Relaxed structures from a DFT study of a Si dangling bond (backed by two O and one Si) near the interface of SiO2 on Si0.75Ge0.25(110) strained to Si

They can include metastable forms and reference structures, such as a clean host or a free molecule. Learned potentials proposed many of the starting structures, and made any amorphous part.

A reaction's end (Ge24H6O73Si128), relaxed in r2SCAN:
231
Lattice="10.8886 0 0 0 11.5491 0 -0.1192 0.8476 31.2664" pbc="T T T"
Si 1.509 4.109 0.545
Si 1.49 0.327 0.621
Si 7.932 2.161 0.637
Si 7.966 6.079 0.625
Si 1.464 7.905 0.65
Si 2.864 6.045 0.684
Si 2.727 9.887 0.702
Si 2.895 2.21 0.77
Si 6.683 4.136 0.835
Si 6.712 8.036 0.839
Si 8.073 9.936 0.811
Si 6.631 0.216 0.855
Si 0.007 0.308 2.508
Si 9.499 2.207 2.453
Si 0.022 4.126 2.454
Si 9.497 6.029 2.459
Ge 0.017 7.956 2.565
Si 9.542 9.929 2.622
Si 4.035 6.053 2.712
Si 3.992 9.909 2.689
Si 5.348 0.253 2.783
Si 4.045 2.187 2.784
Ge 5.405 4.126 2.809
Ge 5.4 7.999 2.792
Si 1.245 0.275 4.541
Si 8.168 2.199 4.463
Si 1.29 4.165 4.487
Si 8.206 6.048 4.492
Si 6.79 0.296 4.614
Ge 2.618 2.205 4.645
Si 2.673 6.052 4.601
Si 1.304 7.948 4.6
Ge 2.65 9.906 4.632
Ge 8.189 9.91 4.604
Si 6.862 4.133 4.655
Si 6.831 7.951 4.668
Si 10.86 0.25 6.508
Ge 9.476 2.176 6.475
Ge -0.011 4.157 6.493
Si 4.089 6.048 6.5
Si 9.503 6.093 6.465
Si -0.019 7.985 6.537
Si 5.465 0.265 6.556
Ge 4.083 2.214 6.588
Si 5.478 4.15 6.551
Si 5.442 7.977 6.568
Si 4.091 9.904 6.556
Si 9.519 9.896 6.58
Ge 8.133 6.068 8.427
Ge 1.358 0.273 8.467
Si 6.801 0.273 8.483
Si 2.713 2.228 8.531
Si 8.137 2.196 8.462
Si 1.347 4.115 8.477
Si 6.785 4.108 8.487
Ge 2.73 6.057 8.471
Si 1.349 8.002 8.457
Si 6.758 8.012 8.523
Si 2.751 9.88 8.496
Si 8.154 9.905 8.499
Si 9.508 2.196 10.384
Si 0.001 4.098 10.406
Si 4.093 6.093 10.427
Ge 9.553 6.071 10.405
Si 0.028 8.027 10.403
Si 9.523 9.906 10.416
Si -0.022 11.824 10.431
Ge 5.422 11.823 10.44
Si 4.027 2.21 10.464
Ge 5.434 4.133 10.454
Si 5.447 7.994 10.481
Si 4.053 9.871 10.465
Si 8.156 2.202 12.312
Si 1.332 4.115 12.35
Ge 2.694 6.076 12.35
Si 2.683 2.196 12.386
Si 6.806 4.102 12.405
Ge 8.16 6.064 12.41
Si 1.319 8.028 12.365
Si 6.767 8.002 12.44
Si 2.724 9.905 12.411
Ge 8.187 9.907 12.406
Si 1.357 11.81 12.351
Si 6.801 11.845 12.392
Ge 9.537 2.229 14.248
Si 4.056 2.179 14.291
Si 5.437 4.068 14.31
Si 0.025 4.164 14.3
Ge 4.134 6.071 14.323
Si 9.552 6.078 14.348
Si 0.021 7.994 14.323
Ge 0.029 11.791 14.338
Si 5.43 11.846 14.298
Si 5.458 8.043 14.404
Si 4.064 9.934 14.377
Si 9.507 9.874 14.408
Si 1.474 4.109 16.159
Ge 8.07 6.022 16.243
Si 6.745 11.85 16.238
Si 2.793 2.175 16.264
Ge 8.205 2.202 16.257
Si 6.722 4.077 16.256
Si 2.779 6.025 16.265
Ge 1.428 7.988 16.283
Si 8.085 9.954 16.309
Si 1.369 11.857 16.322
Si 6.72 8.03 16.41
Si 2.766 9.957 16.373
H 9.625 8.018 16.505
Si 10.431 8.011 17.777
Si 0.207 4.194 18.08
Si 9.514 5.89 18.117
Si 4.114 2.181 18.23
Si 9.675 2.34 18.159
Si 5.448 4.102 18.239
Si 4.053 5.988 18.223
Si 9.417 10.065 18.243
Si 5.477 11.815 18.216
Si -0.001 11.862 18.258
Si 5.294 7.954 18.366
Si 4.031 9.995 18.393
H 3.179 2.174 19.395
O 8.641 2.733 19.383
O 1.038 4.349 19.514
O 8.645 5.483 19.457
O 6.499 11.746 19.512
O 6.404 4.099 19.592
O 3.125 5.971 19.585
O 0.909 11.671 19.62
O 8.595 10.121 19.669
O 6.11 7.688 19.797
O 3.165 10.316 19.779
Si 7.973 4.092 19.964
Si 1.899 5.367 20.434
Si 1.765 10.651 20.537
Si 7.438 10.883 20.499
O 1.026 9.206 20.722
O 0.995 6.623 20.931
Si 6.103 8.207 21.321
O 6.621 9.741 21.307
O 8.247 4.034 21.53
O 8.067 11.918 21.565
O 2.457 4.561 21.712
Si 0.767 7.992 21.812
O 4.622 8.219 22.001
O 1.894 11.363 21.983
O 6.983 7.226 22.284
O 2.999 2.088 22.529
O 4.9 3.948 22.582
Si 3.3 3.669 22.737
O 6.553 1.998 23.046
Si 8.696 4.575 22.963
O 9.159 6.139 22.975
Si 7.661 0.835 23.058
Si 2.03 0.945 23.144
O 9.943 3.715 23.497
Si 8.098 7.268 23.477
O 0.647 1.639 23.624
Si 6.041 3.413 23.617
Si 4.461 8.329 23.613
O 8.423 8.862 23.65
O 7.326 4.379 23.829
O 6.989 11.143 23.81
O 8.973 1.287 23.855
O 3.237 9.301 23.973
Si 10.185 2.28 24.213
O 4.102 6.857 24.208
O 2.889 4.006 24.277
O 5.84 8.884 24.261
H 0.511 9.226 24.286
Si 7.239 9.693 24.428
O 2.658 11.78 24.461
O 0.806 9.938 24.867
O 7.822 6.837 25.032
Si 2.387 10.258 24.971
O 5.31 3.281 25.063
Si 3.856 3.791 25.57
Si 3.581 6.7 25.742
O 10.151 2.53 25.819
O 1.983 6.97 25.818
O 7.611 9.902 25.985
O 10.27 7.142 26.122
O 9.05 4.869 26.327
O 3.958 5.233 26.308
Si 8.798 6.467 26.279
O 3.24 2.677 26.541
O 2.867 10.05 26.508
H 6.7 12.242 26.492
O 4.343 7.847 26.575
Si 0.793 7.052 26.908
Si 9.463 3.441 26.969
Si 6.78 10.875 27.003
O 5.314 10.262 27.174
Si 4.062 9.278 27.281
O 8.128 2.791 27.629
O 8.114 7.034 27.624
O 1.354 1.316 27.806
O 0.893 5.769 27.869
O 1.011 8.313 27.881
Si 2.632 2.283 27.97
O 10.463 3.614 28.232
O 7.47 10.861 28.464
O 9.852 12.026 28.556
O 2.165 3.636 28.736
O 9.681 9.421 28.72
Si 0.792 4.489 28.825
O 3.849 8.895 28.843
O 3.722 1.484 28.865
O 7.367 4.949 28.922
Si 7.446 3.35 28.989
Si 7.413 6.549 28.989
Si 0.524 12.126 28.973
O 5.923 2.832 29.069
O 5.909 7.149 29.077
Si 0.359 9.182 29.057
O 1.106 10.62 29.135
Si 8.93 10.804 29.104
Si 4.76 7.998 29.847
Si 4.797 2.064 29.923
O 8.302 2.911 30.308
O 8.31 6.982 30.282
O 0.643 1.335 30.402
O 0.552 4.904 30.371
O 0.489 8.508 30.519
O 3.779 6.99 30.653
O 8.869 10.903 30.711
O 5.517 0.906 30.79
H 3.553 10.752 30.829
O 4.004 3.061 30.921
O 5.513 9.009 30.858
H 5.588 5.031 30.986

A reaction's end (Ge24H6O73Si128), relaxed in r2SCAN:
231
Lattice="10.8886 0 0 0 11.5491 0 -0.1192 0.8476 31.2664" pbc="T T T"
Si 1.509 4.103 0.54
Si 1.497 0.329 0.616
Si 7.936 2.162 0.633
Si 7.97 6.081 0.625
Si 1.468 7.905 0.639
Si 2.864 6.042 0.678
Si 2.73 9.887 0.698
Si 6.635 0.217 0.85
Si 2.902 2.21 0.769
Si 6.687 4.137 0.831
Si 6.715 8.038 0.837
Si 8.078 9.938 0.801
Si 0.008 0.306 2.503
Si 9.498 2.205 2.454
Si 0.021 4.124 2.452
Si 9.498 6.028 2.458
Ge 0.018 7.955 2.557
Si 9.542 9.928 2.617
Si 4.031 6.051 2.71
Si 3.991 9.909 2.689
Si 5.35 0.252 2.779
Si 4.047 2.186 2.785
Ge 5.406 4.126 2.805
Ge 5.397 7.999 2.789
Si 1.24 0.273 4.54
Si 8.163 2.196 4.463
Si 1.286 4.162 4.487
Si 8.202 6.047 4.487
Si 6.786 0.293 4.614
Ge 2.614 2.202 4.642
Si 2.669 6.049 4.6
Si 1.3 7.947 4.596
Ge 2.646 9.904 4.63
Ge 8.185 9.907 4.597
Si 6.858 4.132 4.654
Si 6.825 7.949 4.667
Si 10.851 0.247 6.507
Ge 9.467 2.172 6.479
Ge -0.02 4.153 6.493
Si 4.081 6.044 6.502
Si 9.496 6.09 6.459
Si 10.862 7.982 6.533
Si 5.458 0.261 6.557
Ge 4.075 2.21 6.588
Si 5.47 4.146 6.55
Si 5.434 7.974 6.566
Si 4.082 9.902 6.558
Si 9.511 9.892 6.575
Ge 8.123 6.063 8.417
Ge 1.343 0.269 8.47
Si 6.79 0.269 8.489
Si 2.7 2.223 8.529
Si 8.127 2.192 8.468
Si 1.334 4.109 8.48
Si 6.774 4.103 8.489
Ge 2.717 6.052 8.47
Si 1.338 7.999 8.456
Si 6.748 8.008 8.522
Si 2.738 9.877 8.497
Si 8.144 9.901 8.493
Si 9.489 2.189 10.397
Si -0.01 4.088 10.415
Si 4.075 6.085 10.429
Ge 9.544 6.064 10.39
Si 0.018 8.022 10.404
Si 9.513 9.903 10.408
Si -0.034 11.822 10.439
Ge 5.403 11.819 10.445
Si 4.007 2.204 10.464
Ge 5.414 4.124 10.454
Si 5.427 7.989 10.477
Si 4.034 9.867 10.469
Si 8.133 2.193 12.328
Si 2.68 2.186 12.399
Si 1.32 4.103 12.363
Si 6.779 4.094 12.409
Ge 2.679 6.067 12.356
Ge 8.13 6.051 12.372
Si 1.307 8.021 12.371
Si 6.745 7.996 12.433
Si 2.708 9.902 12.42
Ge 8.158 9.907 12.379
Si 1.342 11.807 12.365
Si 6.771 11.838 12.405
Si 4.062 2.17 14.307
Ge 9.514 2.219 14.268
Si 5.422 4.074 14.328
Si 0.007 4.153 14.314
Ge 4.101 6.072 14.341
Si 9.527 6.063 14.291
Si -0.042 7.988 14.295
Si 5.427 11.821 14.339
Si 5.432 8.039 14.397
Si 4.028 9.92 14.4
Si 9.481 9.873 14.365
Ge 0.017 11.786 14.361
Si 1.472 4.116 16.168
Ge 8.053 6.04 16.168
Si 2.785 2.175 16.267
Ge 8.196 2.192 16.294
Si 6.715 4.079 16.28
Si 2.72 6.068 16.268
Ge 1.25 7.977 16.302
Si 8.112 9.901 16.28
Si 6.758 11.81 16.287
Si 1.365 11.856 16.348
Si 6.696 8.025 16.399
Si 2.698 9.908 16.385
H 9.37 7.571 17.941
Si 9.486 5.878 18.035
Si 0.239 4.218 18.113
Si 4.104 2.179 18.229
Si 9.669 2.359 18.205
Si 4.003 6.016 18.23
Si 9.46 10.016 18.191
Si 5.433 11.786 18.242
Si 5.412 4.123 18.258
Si 0.004 11.855 18.293
Si 5.298 7.945 18.381
Si -0.054 8.047 18.392
Si 3.978 9.954 18.409
O 8.59 5.5 19.348
H 3.162 2.168 19.389
O 8.622 2.764 19.414
O 1.027 4.408 19.547
O 8.531 10.146 19.542
O 6.371 4.12 19.61
O 3.064 6.06 19.578
O 6.417 11.741 19.565
O 0.859 11.584 19.671
O 6.137 7.668 19.793
O 3.081 10.211 19.78
Si 7.945 4.135 19.961
Si 1.901 5.415 20.498
Si 7.434 10.873 20.473
Si 1.741 10.604 20.63
Si 0.016 7.905 20.895
O 1.018 6.587 21.143
O 1.017 9.239 21.073
Si 6.157 8.182 21.325
O 6.675 9.714 21.305
O 8.257 4.165 21.515
O 8.105 11.9 21.523
O 2.557 4.529 21.67
O 4.676 8.196 21.997
O 1.974 11.444 21.986
O 7.05 7.214 22.287
O 3.12 2.108 22.581
O 4.992 3.978 22.592
Si 3.393 3.697 22.742
Si 7.729 0.826 23.024
O 6.649 2.017 23.027
Si 8.749 4.6 22.974
O 9.235 6.148 23.054
Si 2.124 0.982 23.172
O 9.987 3.688 23.433
Si 8.16 7.291 23.483
Si 6.116 3.413 23.628
Si 4.486 8.327 23.602
O 0.743 1.677 23.661
O 8.462 8.889 23.666
O 9.073 1.239 23.794
O 7.031 11.159 23.791
O 7.402 4.369 23.864
O 3.259 9.297 23.959
H 0.434 9.616 24.118
Si 10.239 2.276 24.189
O 4.143 6.86 24.215
O 5.861 8.906 24.248
O 2.964 4.056 24.272
Si 7.258 9.709 24.424
O 2.729 11.776 24.473
O 0.845 9.919 24.93
O 7.841 6.872 25.039
Si 2.429 10.255 24.969
O 5.362 3.261 25.063
Si 3.916 3.802 25.568
Si 3.627 6.697 25.748
O 10.143 2.542 25.791
O 2.027 6.947 25.84
O 7.613 9.93 25.985
O 10.296 7.145 26.12
O 9.06 4.882 26.322
O 4.032 5.236 26.318
Si 8.818 6.483 26.277
O 3.267 2.691 26.526
O 2.888 10.036 26.508
H 6.68 12.261 26.493
O 4.385 7.849 26.581
Si 0.819 7.06 26.904
Si 9.471 3.451 26.952
Si 6.782 10.895 27.006
O 5.325 10.269 27.206
Si 4.082 9.273 27.288
O 8.142 2.799 27.624
O 8.138 7.043 27.63
O 1.375 1.327 27.793
O 0.897 5.791 27.89
O 1.03 8.33 27.869
Si 2.652 2.297 27.952
O 10.483 3.614 28.208
O 7.487 10.893 28.461
O 9.871 12.043 28.553
O 2.181 3.648 28.719
O 9.695 9.439 28.709
Si 0.802 4.492 28.816
O 3.852 8.882 28.847
O 3.738 1.497 28.852
O 7.391 4.955 28.927
Si 7.463 3.356 28.987
Si 7.432 6.555 28.989
Si 0.374 9.195 29.043
Si 0.545 12.139 28.962
O 5.939 2.842 29.073
O 5.925 7.147 29.083
O 1.123 10.632 29.129
Si 8.946 10.822 29.098
Si 4.769 7.99 29.849
Si 4.807 2.073 29.918
O 8.316 2.911 30.307
O 8.324 6.989 30.287
O 0.665 1.347 30.393
O 0.554 4.883 30.369
O 0.497 8.517 30.506
O 3.791 6.979 30.657
O 8.88 10.911 30.707
O 5.52 0.911 30.786
H 3.561 10.753 30.83
O 4.009 3.063 30.919
O 5.515 9.007 30.86
H 5.592 5.031 30.983

A reaction's end (Ge24H6O73Si128), relaxed in r2SCAN:
231
Lattice="10.8886 0 0 0 11.5491 0 -0.1192 0.8476 31.2664" pbc="T T T"
Si 1.513 4.104 0.54
Si 1.497 0.33 0.613
Si 7.938 2.166 0.627
Si 7.972 6.084 0.622
Si 1.468 7.907 0.644
Si 2.868 6.045 0.67
Si 2.73 9.889 0.697
Si 6.638 0.22 0.846
Si 2.904 2.21 0.766
Si 6.688 4.14 0.828
Si 6.717 8.041 0.835
Si 8.081 9.941 0.799
Si 9.5 2.208 2.449
Si 0.009 0.309 2.501
Si 0.024 4.127 2.45
Si 9.499 6.03 2.457
Ge 0.02 7.956 2.561
Si 9.545 9.93 2.614
Si 4.033 6.053 2.705
Si 3.993 9.911 2.686
Si 5.352 0.254 2.775
Si 4.049 2.187 2.782
Ge 5.407 4.128 2.802
Ge 5.399 8 2.786
Si 1.241 0.276 4.538
Si 8.164 2.199 4.459
Si 1.288 4.165 4.485
Si 8.203 6.048 4.487
Si 6.788 0.295 4.61
Ge 2.616 2.204 4.64
Si 2.671 6.051 4.596
Si 1.302 7.948 4.598
Ge 2.647 9.907 4.628
Ge 8.187 9.909 4.594
Si 6.859 4.133 4.652
Si 6.827 7.951 4.664
Si 10.852 0.25 6.505
Ge 9.468 2.175 6.475
Si 5.472 4.148 6.55
Ge -0.019 4.155 6.49
Si 4.083 6.046 6.499
Si 9.497 6.092 6.459
Si -0.025 7.984 6.534
Si 5.459 0.263 6.553
Ge 4.077 2.212 6.586
Si 5.436 7.976 6.564
Si 4.084 9.904 6.556
Si 9.512 9.894 6.572
Ge 8.124 6.065 8.419
Ge 1.345 0.271 8.469
Si 6.791 0.271 8.483
Si 2.701 2.225 8.526
Si 8.127 2.194 8.464
Si 1.334 4.111 8.477
Si 6.775 4.105 8.489
Ge 2.718 6.054 8.467
Si 1.339 8 8.456
Si 6.749 8.009 8.52
Si 2.739 9.879 8.494
Si 8.146 9.903 8.49
Si 9.49 2.192 10.393
Si -0.011 4.091 10.41
Si 4.075 6.088 10.427
Ge 9.543 6.066 10.395
Si 0.018 8.023 10.405
Si 9.515 9.904 10.404
Si -0.032 11.824 10.439
Ge 5.404 11.821 10.438
Si 4.008 2.207 10.462
Ge 5.416 4.127 10.455
Si 5.428 7.99 10.475
Si 4.035 9.868 10.465
Si 8.134 2.196 12.323
Si 2.68 2.195 12.396
Si 1.317 4.106 12.357
Si 6.78 4.096 12.412
Ge 2.677 6.069 12.353
Ge 8.134 6.052 12.383
Si 1.306 8.025 12.374
Si 6.746 7.993 12.432
Si 2.71 9.902 12.416
Ge 8.158 9.905 12.374
Si 1.346 11.81 12.366
Si 6.774 11.84 12.395
Si 4.062 2.18 14.303
Ge 9.516 2.222 14.263
Si 5.435 4.082 14.341
Si 0.009 4.154 14.309
Ge 4.096 6.069 14.339
Si 9.526 6.063 14.308
Si -0.04 7.983 14.301
Si 5.414 11.83 14.315
Si 5.433 8.03 14.395
Si 4.034 9.916 14.393
Si 9.482 9.873 14.359
Ge 0.015 11.787 14.36
Si 1.464 4.097 16.167
Ge 8.114 6.067 16.233
Si 8.05 9.935 16.231
Si 2.789 2.17 16.263
Ge 8.197 2.205 16.286
Si 6.742 4.116 16.29
Si 2.713 6.051 16.266
Ge 1.256 7.974 16.308
Si 1.376 11.84 16.34
Si 6.73 11.852 16.262
Si 6.695 8.019 16.399
Si 2.706 9.895 16.375
H 9.366 8.338 17.831
Si 0.228 4.162 18.11
Si 9.572 5.909 18.093
Si 4.106 2.187 18.227
Si 9.668 2.31 18.201
Si 4 6.009 18.226
Si 9.375 10.046 18.151
Si 5.426 11.793 18.227
Si 5.426 4.126 18.258
Si 0.022 11.806 18.288
Si 5.291 7.942 18.376
Si 10.809 7.935 18.38
Si 3.984 9.954 18.396
H 3.166 2.174 19.388
O 8.625 2.74 19.405
O 8.621 5.487 19.371
O 1.056 4.339 19.534
O 8.516 10.137 19.535
O 6.417 11.736 19.545
O 6.387 4.117 19.608
O 3.042 6.056 19.562
O 0.838 11.516 19.674
O 6.119 7.666 19.796
O 3.108 10.228 19.773
Si 7.965 4.122 19.955
Si 1.88 5.394 20.474
Si 7.417 10.872 20.471
Si 1.769 10.583 20.639
Si 0.016 7.951 20.919
O 0.95 6.564 21.058
O 1.102 9.202 21.107
Si 6.134 8.182 21.326
O 6.663 9.712 21.302
O 8.265 4.121 21.516
O 8.089 11.901 21.515
O 2.54 4.564 21.685
O 4.653 8.209 21.998
O 2.006 11.468 21.962
O 7.019 7.212 22.292
O 3.109 2.131 22.584
O 4.98 3.997 22.593
Si 3.38 3.718 22.745
Si 7.716 0.836 23.016
O 6.625 2.018 23.021
Si 8.746 4.594 22.965
O 9.217 6.149 23.03
Si 2.12 0.99 23.162
O 9.994 3.707 23.449
Si 8.144 7.286 23.475
O 0.735 1.681 23.647
Si 6.105 3.42 23.622
Si 4.466 8.337 23.604
O 8.442 8.882 23.663
O 9.056 1.266 23.779
O 7.028 11.165 23.787
O 7.398 4.369 23.857
O 3.229 9.287 23.975
Si 10.236 2.281 24.182
O 4.135 6.865 24.217
O 5.841 8.921 24.246
O 2.954 4.074 24.278
Si 7.246 9.713 24.417
O 2.731 11.793 24.47
H 0.391 9.239 24.78
O 0.811 10.101 24.811
O 7.849 6.864 25.038
Si 2.411 10.28 24.963
O 5.356 3.274 25.061
Si 3.91 3.811 25.569
O 10.143 2.535 25.789
Si 3.628 6.705 25.751
O 2.025 6.968 25.85
O 7.604 9.929 25.979
O 10.308 7.168 26.115
O 9.094 4.892 26.327
O 4.022 5.244 26.325
Si 8.829 6.487 26.274
H 6.691 0.72 26.485
O 3.266 2.697 26.527
O 2.872 10.025 26.501
O 4.391 7.855 26.581
Si 9.477 3.447 26.949
Si 0.822 7.045 26.924
Si 6.779 10.902 26.996
O 5.314 10.291 27.188
Si 4.08 9.283 27.28
O 8.137 2.811 27.613
O 8.153 7.046 27.628
O 1.379 1.32 27.791
O 0.89 5.767 27.885
O 1.023 8.316 27.888
Si 2.655 2.291 27.951
O 10.484 3.594 28.213
O 7.482 10.892 28.453
O 9.87 12.042 28.546
O 2.182 3.637 28.727
O 9.69 9.439 28.704
O 3.744 1.492 28.848
Si 0.799 4.473 28.824
O 3.858 8.894 28.841
O 7.386 4.962 28.919
Si 7.461 3.363 28.98
Si 7.437 6.561 28.985
Si 0.543 12.137 28.959
O 5.938 2.847 29.067
O 5.931 7.161 29.075
Si 0.365 9.194 29.054
O 1.118 10.629 29.129
Si 8.941 10.824 29.092
Si 4.773 8 29.842
Si 4.811 2.072 29.914
O 8.314 2.919 30.299
O 8.328 6.991 30.285
O 0.663 1.345 30.389
O 0.551 4.879 30.371
O 0.483 8.522 30.518
O 3.792 6.988 30.647
O 8.877 10.913 30.7
O 5.528 0.911 30.779
H 3.56 10.754 30.827
O 4.011 3.06 30.916
O 5.518 9.013 30.857
H 5.592 5.036 30.98

A reaction's end (Ge24H6O73Si128), relaxed in HSE06:
231
Lattice="10.8886 0 0 0 11.5491 0 -0.1192 0.8476 31.2664" pbc="T T T"
Si 1.496 0.324 0.647
Si 1.51 4.104 0.556
Si 7.963 6.08 0.636
Si 7.932 2.167 0.66
Si 2.863 6.045 0.691
Si 1.466 7.905 0.665
Si 2.729 9.885 0.728
Si 2.897 2.21 0.79
Si 8.062 9.94 0.819
Si 6.627 0.224 0.873
Si 6.683 4.139 0.854
Si 6.707 8.036 0.85
Si 0.003 0.309 2.521
Si 9.499 2.209 2.471
Si 0.018 4.129 2.461
Si 9.493 6.028 2.469
Ge 0.012 7.956 2.575
Si 9.539 9.932 2.625
Si 4.03 6.053 2.721
Si 3.992 9.911 2.71
Si 5.346 0.254 2.799
Si 4.048 2.187 2.8
Ge 5.405 4.129 2.827
Ge 5.396 7.999 2.806
Si 8.165 2.2 4.472
Si 1.286 4.169 4.491
Si 8.207 6.049 4.499
Si 1.239 0.275 4.55
Si 6.789 0.298 4.624
Si 2.67 6.053 4.607
Si 1.301 7.948 4.609
Ge 2.646 9.907 4.647
Ge 8.188 9.911 4.608
Ge 2.611 2.207 4.653
Si 6.865 4.136 4.669
Si 6.832 7.95 4.678
Si 10.857 0.249 6.514
Ge 9.474 2.176 6.482
Ge -0.014 4.159 6.497
Si 4.089 6.05 6.502
Si 9.502 6.097 6.468
Si -0.022 7.987 6.542
Si 5.465 0.265 6.562
Ge 4.083 2.216 6.592
Si 5.477 4.152 6.557
Si 5.441 7.977 6.573
Si 4.093 9.905 6.565
Si 9.518 9.896 6.585
Ge 8.13 6.07 8.427
Ge 1.358 0.273 8.469
Si 6.801 0.274 8.486
Si 2.711 2.23 8.533
Si 8.134 2.197 8.466
Si 1.346 4.116 8.48
Si 6.783 4.108 8.489
Ge 2.729 6.06 8.47
Si 1.349 8.006 8.456
Si 6.755 8.015 8.526
Si 2.752 9.879 8.499
Si 8.152 9.906 8.499
Si 9.506 2.196 10.383
Si 0 4.097 10.405
Si 4.092 6.097 10.425
Ge 9.555 6.073 10.401
Si 0.028 8.032 10.398
Si 9.522 9.908 10.412
Si -0.025 11.825 10.429
Ge 5.418 11.823 10.44
Si 4.023 2.212 10.464
Ge 5.43 4.134 10.454
Si 5.446 7.996 10.482
Si 4.051 9.869 10.466
Si 8.154 2.203 12.306
Si 1.331 4.115 12.344
Ge 2.69 6.08 12.345
Si 1.357 11.809 12.344
Si 2.678 2.196 12.38
Si 6.805 4.102 12.4
Ge 8.159 6.065 12.403
Si 1.315 8.034 12.358
Si 6.765 8.004 12.437
Si 2.722 9.906 12.407
Ge 8.186 9.909 12.4
Si 6.799 11.848 12.389
Ge 9.538 2.231 14.239
Si 4.054 2.178 14.28
Si 5.432 4.066 14.298
Si 0.026 4.168 14.292
Ge 4.135 6.074 14.315
Si 9.555 6.081 14.337
Si 0.019 7.996 14.312
Ge 0.029 11.791 14.33
Si 5.427 11.848 14.292
Si 5.458 8.048 14.4
Si 4.063 9.936 14.369
Si 9.506 9.874 14.4
Si 1.479 4.109 16.146
Ge 8.203 2.201 16.246
Si 6.723 4.077 16.235
Ge 8.068 6.026 16.224
Si 6.742 11.848 16.229
Si 2.797 2.176 16.251
Si 2.779 6.025 16.257
Ge 1.424 7.99 16.268
Si 8.083 9.953 16.295
Si 1.374 11.859 16.309
Si 6.718 8.033 16.405
Si 2.764 9.959 16.36
H 9.598 8.028 16.452
Si 10.406 8.016 17.729
Si 9.681 2.345 18.143
Si 0.213 4.199 18.066
Si 9.517 5.89 18.094
Si 4.121 2.182 18.211
Si 5.456 4.1 18.215
Si 4.057 5.981 18.211
Si 9.416 10.073 18.224
Si 5.472 11.81 18.205
Si 0.001 11.866 18.239
Si 5.287 7.954 18.36
Si 4.022 9.994 18.381
H 3.188 2.179 19.375
O 8.658 2.74 19.371
O 8.651 5.485 19.432
O 1.039 4.358 19.497
O 6.488 11.734 19.501
O 6.418 4.098 19.559
O 3.139 5.947 19.575
O 8.6 10.14 19.648
O 0.902 11.67 19.603
O 6.097 7.692 19.792
O 3.147 10.311 19.76
Si 7.982 4.096 19.942
Si 1.905 5.364 20.422
Si 1.752 10.65 20.522
Si 7.438 10.883 20.484
O 1.012 9.21 20.708
O 1.016 6.63 20.91
Si 6.113 8.205 21.317
O 6.638 9.733 21.29
O 8.247 4.045 21.506
O 8.056 11.92 21.553
O 2.448 4.56 21.705
Si 0.769 7.991 21.794
O 4.638 8.221 22.006
O 1.873 11.362 21.968
O 6.994 7.229 22.277
O 2.962 2.085 22.512
O 4.882 3.92 22.568
Si 3.283 3.658 22.727
Si 8.681 4.569 22.947
Si 7.652 0.822 23.048
O 6.548 1.987 23.045
O 9.154 6.129 22.973
Si 2.004 0.939 23.131
O 9.913 3.696 23.488
Si 8.1 7.261 23.478
O 0.623 1.628 23.622
Si 6.027 3.4 23.602
Si 4.474 8.331 23.616
O 8.431 8.852 23.65
O 7.303 4.379 23.796
O 6.982 11.125 23.79
O 8.959 1.267 23.854
O 3.265 9.32 23.967
Si 10.163 2.268 24.211
O 4.085 6.869 24.207
O 2.885 3.994 24.267
O 5.858 8.864 24.265
H 0.551 9.214 24.268
Si 7.248 9.685 24.421
O 2.644 11.781 24.444
O 0.832 9.91 24.87
O 5.303 3.275 25.05
O 7.836 6.83 25.034
Si 2.405 10.261 24.967
Si 3.853 3.787 25.558
Si 3.575 6.699 25.741
O 10.126 2.527 25.814
O 1.979 6.962 25.837
O 7.625 9.916 25.971
O 10.27 7.124 26.149
O 9.034 4.862 26.335
O 3.959 5.23 26.287
Si 8.795 6.459 26.29
O 3.239 2.681 26.538
O 2.899 10.06 26.499
H 6.685 12.243 26.48
O 4.34 7.84 26.576
Si 0.793 7.054 26.929
Si 9.46 3.44 26.974
Si 6.792 10.878 26.992
O 5.34 10.24 27.178
Si 4.08 9.273 27.279
O 8.105 7.024 27.632
O 8.14 2.792 27.66
O 1.373 1.316 27.832
O 0.905 5.789 27.906
O 1.006 8.325 27.888
Si 2.645 2.291 27.973
O 10.481 3.626 28.216
O 7.496 10.878 28.443
O 9.874 12.03 28.581
O 2.174 3.644 28.73
O 9.69 9.431 28.744
Si 0.802 4.491 28.832
O 3.866 8.892 28.841
O 3.746 1.506 28.863
O 7.377 4.951 28.946
Si 7.46 3.356 29.019
Si 7.413 6.547 29.003
Si 0.543 12.124 28.996
O 5.939 2.842 29.104
O 5.908 7.14 29.092
Si 0.367 9.188 29.072
Si 8.938 10.814 29.113
O 1.119 10.62 29.153
Si 4.802 2.077 29.941
Si 4.763 7.995 29.855
O 8.312 2.924 30.338
O 8.304 6.984 30.297
O 0.662 1.325 30.426
O 0.562 4.882 30.383
O 0.502 8.515 30.531
O 3.773 6.998 30.661
O 8.84 10.911 30.714
O 5.511 0.92 30.813
O 3.994 3.063 30.934
O 5.516 9 30.867
H 3.558 10.752 30.859
H 5.585 5.027 31.008
